Relaxed structures from a DFT study of atomic H adsorbed on Ru(0001) precovered with 3.9 C2H5 per nm²

They can include metastable forms and reference structures, such as a clean host or a free molecule. Learned potentials proposed many of the starting structures, and made any amorphous part.

A slab (C8H21Ru64), relaxed in rev-vdW-DF2 with the first 32 atoms held:
93
Lattice="10.8425 0 0 -5.4212 9.3898 0 0 0 22.5" pbc="T T F"
Ru 0 1.565 6
Ru 2.711 1.565 6
Ru 5.421 1.565 6
Ru 8.132 1.565 6
Ru -1.355 3.912 6
Ru 1.355 3.912 6
Ru 4.066 3.912 6
Ru 6.777 3.912 6
Ru -2.711 6.26 6
Ru 0 6.26 6
Ru 2.711 6.26 6
Ru 5.421 6.26 6
Ru -4.066 8.607 6
Ru -1.355 8.607 6
Ru 1.355 8.607 6
Ru 4.066 8.607 6
Ru 1.355 0.783 8.138
Ru 4.066 0.783 8.138
Ru 6.777 0.783 8.138
Ru 9.487 0.783 8.138
Ru 0 3.13 8.138
Ru 2.711 3.13 8.138
Ru 5.421 3.13 8.138
Ru 8.132 3.13 8.138
Ru -1.355 5.477 8.138
Ru 1.355 5.477 8.138
Ru 4.066 5.477 8.138
Ru 6.777 5.477 8.138
Ru -2.711 7.825 8.138
Ru 0 7.825 8.138
Ru 2.711 7.825 8.138
Ru 5.421 7.825 8.138
Ru 5.43 1.563 10.231
Ru 0.002 1.557 10.269
Ru 2.739 1.557 10.267
Ru 8.136 1.56 10.267
Ru -1.357 3.904 10.261
Ru 1.358 3.911 10.263
Ru 4.07 3.91 10.271
Ru 6.787 3.902 10.267
Ru 0.011 6.249 10.278
Ru -2.703 6.258 10.26
Ru 2.701 6.25 10.257
Ru 5.419 6.273 10.265
Ru -4.069 8.602 10.268
Ru -1.346 8.618 10.283
Ru 1.356 8.614 10.277
Ru 4.08 8.61 10.281
Ru 1.395 0.79 12.337
Ru 6.769 0.832 12.34
Ru 9.478 0.807 12.334
Ru 0.001 3.125 12.321
Ru 5.436 3.125 12.309
Ru 2.743 3.17 12.322
Ru -1.368 5.446 12.344
Ru 4.092 5.454 12.302
Ru 6.741 5.465 12.297
Ru -2.711 7.799 12.296
Ru -0.022 7.839 12.335
Ru 4.016 0.816 12.402
Ru 8.168 3.167 12.4
Ru 1.377 5.553 12.382
Ru 2.705 7.791 12.364
Ru 5.448 7.807 12.386
H 8.12 0.06 13.398
H 1.742 0.688 14.248
C -1.922 4.052 14.245
C 2.879 0.921 14.252
H -1.64 5.173 14.273
C 1.737 6.578 14.265
H 2.598 7.334 14.299
H 0.142 3.174 14.395
H -0.019 7.976 14.425
H 2.7 3.127 14.517
C 5.508 7.7 14.543
H 3.251 0.056 14.829
H 7.993 4.069 14.841
H 2.182 5.749 14.846
H -3.158 7.439 14.793
H 6.742 5.933 14.865
H 4.597 7.176 14.873
H 5.424 8.74 14.902
C -0.821 3.287 14.974
C 0.57 7.214 15.016
C 3.042 2.208 15.061
C 6.723 7.006 15.139
H -1.148 2.269 15.233
H 4.097 2.382 15.318
H -0.156 6.46 15.352
H -0.494 3.806 15.896
H 0.915 7.794 15.892
H 2.442 2.189 15.992
H 6.733 7.054 16.247

A slab (C8H21Ru64), relaxed in rev-vdW-DF2 with the first 32 atoms held:
93
Lattice="10.8425 0 0 -5.4212 9.3898 0 0 0 22.5" pbc="T T F"
Ru 0 1.565 6
Ru 2.711 1.565 6
Ru 5.421 1.565 6
Ru 8.132 1.565 6
Ru -1.355 3.912 6
Ru 1.355 3.912 6
Ru 4.066 3.912 6
Ru 6.777 3.912 6
Ru -2.711 6.26 6
Ru 0 6.26 6
Ru 2.711 6.26 6
Ru 5.421 6.26 6
Ru -4.066 8.607 6
Ru -1.355 8.607 6
Ru 1.355 8.607 6
Ru 4.066 8.607 6
Ru 1.355 0.783 8.138
Ru 4.066 0.783 8.138
Ru 6.777 0.783 8.138
Ru 9.487 0.783 8.138
Ru 0 3.13 8.138
Ru 2.711 3.13 8.138
Ru 5.421 3.13 8.138
Ru 8.132 3.13 8.138
Ru -1.355 5.477 8.138
Ru 1.355 5.477 8.138
Ru 4.066 5.477 8.138
Ru 6.777 5.477 8.138
Ru -2.711 7.825 8.138
Ru 0 7.825 8.138
Ru 2.711 7.825 8.138
Ru 5.421 7.825 8.138
Ru 6.775 3.9 10.242
Ru 0.008 6.256 10.244
Ru -4.065 8.613 10.243
Ru 2.724 1.543 10.276
Ru 0.022 1.573 10.274
Ru 5.423 1.565 10.269
Ru 8.145 1.566 10.274
Ru -1.332 3.901 10.283
Ru 1.35 3.913 10.268
Ru 4.09 3.897 10.253
Ru -2.71 6.263 10.269
Ru 2.699 6.258 10.26
Ru 5.433 6.267 10.281
Ru -1.358 8.611 10.267
Ru 1.376 8.585 10.292
Ru 4.068 8.597 10.261
Ru 1.379 0.77 12.32
Ru 4.082 0.804 12.324
Ru 6.755 0.787 12.314
Ru 0.009 3.107 12.332
Ru 2.714 3.124 12.336
Ru 8.138 3.134 12.34
Ru -1.341 5.48 12.332
Ru 4.068 5.503 12.325
Ru 6.768 5.461 12.339
Ru 5.479 7.824 12.306
Ru 9.523 0.752 12.352
Ru 5.478 3.137 12.377
Ru 1.427 5.399 12.391
Ru -2.652 7.794 12.372
Ru -0.025 7.852 12.35
Ru 2.793 7.907 12.422
H 1.406 7.05 13.304
C 6.646 3.836 14.08
C 2.567 4.703 14.085
C -1.556 7.114 14.11
H 7.711 3.393 14.228
H 2.839 3.577 14.207
H 6.854 4.975 14.21
H 3.599 5.215 14.223
H -1.331 5.986 14.246
H 9.456 0.465 14.261
H -0.52 7.572 14.285
C 3.269 8.98 14.262
H 6.798 0.739 14.495
H 3.852 8.228 14.826
C 7.497 0.082 15.076
H -3.376 7.067 15.331
H 5.663 2.418 15.438
C 5.919 3.485 15.395
H 0.841 4.504 15.401
C 1.814 5.018 15.391
C -2.372 7.515 15.355
H -2.5 8.606 15.392
H 1.462 8.63 15.429
H 4.983 4.054 15.474
H 1.63 6.098 15.483
H 7.806 0.689 15.947
H 6.541 3.731 16.274
H 2.388 4.688 16.276
H -1.866 7.19 16.283

A slab (C8H21Ru64), relaxed in rev-vdW-DF2 with the first 32 atoms held:
93
Lattice="10.8425 0 0 -5.4212 9.3898 0 0 0 22.5" pbc="T T F"
Ru 0 1.565 6
Ru 2.711 1.565 6
Ru 5.421 1.565 6
Ru 8.132 1.565 6
Ru -1.355 3.912 6
Ru 1.355 3.912 6
Ru 4.066 3.912 6
Ru 6.777 3.912 6
Ru -2.711 6.26 6
Ru 0 6.26 6
Ru 2.711 6.26 6
Ru 5.421 6.26 6
Ru -4.066 8.607 6
Ru -1.355 8.607 6
Ru 1.355 8.607 6
Ru 4.066 8.607 6
Ru 1.355 0.783 8.138
Ru 4.066 0.783 8.138
Ru 6.777 0.783 8.138
Ru 9.487 0.783 8.138
Ru 0 3.13 8.138
Ru 2.711 3.13 8.138
Ru 5.421 3.13 8.138
Ru 8.132 3.13 8.138
Ru -1.355 5.477 8.138
Ru 1.355 5.477 8.138
Ru 4.066 5.477 8.138
Ru 6.777 5.477 8.138
Ru -2.711 7.825 8.138
Ru 0 7.825 8.138
Ru 2.711 7.825 8.138
Ru 5.421 7.825 8.138
Ru 5.429 1.575 10.228
Ru 0.017 6.248 10.244
Ru 2.713 6.246 10.242
Ru 0.002 1.561 10.267
Ru 2.728 1.562 10.273
Ru 8.135 1.566 10.273
Ru -1.36 3.904 10.278
Ru 1.359 3.904 10.278
Ru 4.07 3.899 10.277
Ru 6.783 3.903 10.273
Ru -2.711 6.245 10.283
Ru 5.424 6.271 10.27
Ru -4.073 8.598 10.258
Ru -1.336 8.615 10.268
Ru 1.351 8.607 10.285
Ru 4.087 8.602 10.271
Ru 1.378 0.793 12.336
Ru 6.754 0.787 12.334
Ru 9.481 0.766 12.323
Ru 0.002 3.11 12.329
Ru 5.394 3.102 12.318
Ru 2.729 3.163 12.332
Ru -1.326 5.471 12.33
Ru 4.033 5.454 12.299
Ru 6.74 5.452 12.332
Ru -2.7 7.841 12.309
Ru 0.029 7.803 12.349
Ru 2.721 7.824 12.318
Ru 4.015 0.766 12.373
Ru 8.152 3.113 12.394
Ru 1.336 5.496 12.391
Ru 5.419 7.771 12.391
H 2.674 9.364 13.419
C 2.84 0.12 14.074
C 0.161 6.191 14.085
H 1.757 0.514 14.226
H -0.897 5.749 14.242
H -0.044 7.331 14.22
H -2.725 8.376 14.222
H 6.256 5.365 14.421
C 8.347 3.118 14.542
C 5.355 7.392 14.517
H -0.284 3.048 14.585
H 4.307 7.147 14.762
H 9.762 1.485 14.907
H 7.5 2.521 14.921
H 8.197 4.155 14.882
C 6.283 6.306 15.045
H 5.568 8.364 14.995
C -1.179 2.573 15.069
H -3.511 6.628 15.116
C 3.579 0.585 15.344
H 4.606 0.191 15.364
H 3.644 1.682 15.368
H 1.144 4.757 15.418
C 0.925 5.833 15.375
H 1.883 6.371 15.405
H 5.979 5.934 16.044
H -1.045 2.761 16.154
H 3.055 0.244 16.255
H 0.343 6.107 16.273

A slab (C8H21Ru64), relaxed in rev-vdW-DF2 with the first 32 atoms held:
93
Lattice="10.8425 0 0 -5.4212 9.3898 0 0 0 22.5" pbc="T T F"
Ru 0 1.565 6
Ru 2.711 1.565 6
Ru 5.421 1.565 6
Ru 8.132 1.565 6
Ru -1.355 3.912 6
Ru 1.355 3.912 6
Ru 4.066 3.912 6
Ru 6.777 3.912 6
Ru -2.711 6.26 6
Ru 0 6.26 6
Ru 2.711 6.26 6
Ru 5.421 6.26 6
Ru -4.066 8.607 6
Ru -1.355 8.607 6
Ru 1.355 8.607 6
Ru 4.066 8.607 6
Ru 1.355 0.783 8.138
Ru 4.066 0.783 8.138
Ru 6.777 0.783 8.138
Ru 9.487 0.783 8.138
Ru 0 3.13 8.138
Ru 2.711 3.13 8.138
Ru 5.421 3.13 8.138
Ru 8.132 3.13 8.138
Ru -1.355 5.477 8.138
Ru 1.355 5.477 8.138
Ru 4.066 5.477 8.138
Ru 6.777 5.477 8.138
Ru -2.711 7.825 8.138
Ru 0 7.825 8.138
Ru 2.711 7.825 8.138
Ru 5.421 7.825 8.138
Ru 6.774 3.898 10.243
Ru 2.733 1.545 10.258
Ru 0.009 1.58 10.277
Ru 5.423 1.563 10.265
Ru 8.144 1.573 10.275
Ru -1.347 3.901 10.267
Ru 1.344 3.914 10.271
Ru 4.092 3.905 10.273
Ru 0.019 6.244 10.251
Ru -2.706 6.271 10.271
Ru 2.711 6.251 10.251
Ru 5.427 6.272 10.268
Ru -4.06 8.604 10.254
Ru -1.363 8.612 10.274
Ru 1.383 8.594 10.283
Ru 4.065 8.596 10.271
Ru 9.488 0.743 12.341
Ru 1.368 0.778 12.336
Ru 4.11 0.806 12.319
Ru 6.749 0.783 12.308
Ru 2.721 3.125 12.326
Ru 8.125 3.128 12.341
Ru -1.326 5.485 12.322
Ru 1.386 5.49 12.338
Ru 4.072 5.504 12.327
Ru 6.751 5.469 12.344
Ru -0.015 7.836 12.324
Ru 5.474 7.802 12.308
Ru 0.098 3.104 12.374
Ru 5.475 3.147 12.388
Ru -2.636 7.784 12.379
Ru 2.777 7.883 12.448
H 2.699 6.259 13.442
C 1.256 2.433 14.086
C 6.648 3.882 14.075
C -1.463 7.112 14.084
H 9.422 0.515 14.236
H 1.394 1.294 14.249
H 2.338 2.814 14.238
H 7.703 3.428 14.246
H 6.865 5.021 14.209
H -1.295 5.973 14.233
H -0.39 7.513 14.236
C 3.3 8.973 14.269
H 6.825 0.672 14.607
H 3.951 8.262 14.807
C 7.538 0.002 15.141
C 0.509 2.921 15.342
H 5.627 2.472 15.41
H -0.528 2.555 15.351
C 5.862 3.544 15.358
H 0.477 4.021 15.361
H 4.911 4.096 15.367
H -3.244 7.174 15.358
C -2.216 7.564 15.351
H -2.276 8.661 15.384
H 1.537 8.511 15.457
H 7.863 0.553 16.044
H 1.008 2.573 16.264
H 6.435 3.82 16.262
H -1.703 7.215 16.266

A slab (C8H21Ru64), relaxed in rev-vdW-DF2 with the first 32 atoms held:
93
Lattice="10.8425 0 0 -5.4212 9.3898 0 0 0 22.5" pbc="T T F"
Ru 0 1.565 6
Ru 2.711 1.565 6
Ru 5.421 1.565 6
Ru 8.132 1.565 6
Ru -1.355 3.912 6
Ru 1.355 3.912 6
Ru 4.066 3.912 6
Ru 6.777 3.912 6
Ru -2.711 6.26 6
Ru 0 6.26 6
Ru 2.711 6.26 6
Ru 5.421 6.26 6
Ru -4.066 8.607 6
Ru -1.355 8.607 6
Ru 1.355 8.607 6
Ru 4.066 8.607 6
Ru 1.355 0.783 8.138
Ru 4.066 0.783 8.138
Ru 6.777 0.783 8.138
Ru 9.487 0.783 8.138
Ru 0 3.13 8.138
Ru 2.711 3.13 8.138
Ru 5.421 3.13 8.138
Ru 8.132 3.13 8.138
Ru -1.355 5.477 8.138
Ru 1.355 5.477 8.138
Ru 4.066 5.477 8.138
Ru 6.777 5.477 8.138
Ru -2.711 7.825 8.138
Ru 0 7.825 8.138
Ru 2.711 7.825 8.138
Ru 5.421 7.825 8.138
Ru 5.419 1.562 10.249
Ru -4.072 8.598 10.244
Ru 0.003 1.569 10.269
Ru 2.726 1.558 10.277
Ru 8.13 1.562 10.262
Ru -1.356 3.905 10.262
Ru 1.365 3.911 10.269
Ru 4.063 3.912 10.268
Ru 6.791 3.902 10.268
Ru 0.017 6.249 10.279
Ru -2.702 6.262 10.265
Ru 2.703 6.251 10.261
Ru 5.418 6.267 10.259
Ru -1.35 8.615 10.283
Ru 1.359 8.613 10.273
Ru 4.076 8.606 10.278
Ru 1.338 0.769 12.337
Ru 6.789 0.836 12.338
Ru 9.48 0.815 12.33
Ru 0.014 3.128 12.32
Ru 2.725 3.154 12.329
Ru 5.449 3.152 12.304
Ru -1.361 5.445 12.334
Ru 4.107 5.476 12.307
Ru 6.737 5.474 12.293
Ru -2.736 7.826 12.338
Ru -0.006 7.831 12.325
Ru 4.098 0.841 12.387
Ru 8.165 3.181 12.4
Ru 1.382 5.545 12.387
Ru 2.726 7.781 12.38
Ru 5.462 7.842 12.379
H 8.137 0.065 13.405
C -4.202 8.537 14.064
H 1.402 0.285 14.218
C -2.032 4.132 14.25
H -1.674 5.235 14.244
H -3.133 8.102 14.219
C 1.748 6.577 14.265
H 2.637 7.301 14.317
H -0.069 7.921 14.374
C 4.195 1.09 14.535
H -0.03 3.21 14.54
H 2.792 2.799 14.608
H 7.861 4.246 14.803
H 2.159 5.728 14.842
H 3.57 0.28 14.946
H 5.232 0.89 14.856
H 4.501 3.228 14.908
C 0.574 7.227 14.992
C 3.746 2.441 15.077
C -1.01 3.344 15.068
H 9.462 2.335 15.299
C 5.892 8.121 15.346
H -0.119 6.471 15.387
H 5.758 7.03 15.376
H 4.895 8.585 15.372
H 0.908 7.878 15.82
H -0.753 3.855 16.016
H 3.535 2.41 16.165
H -4.399 8.432 16.251
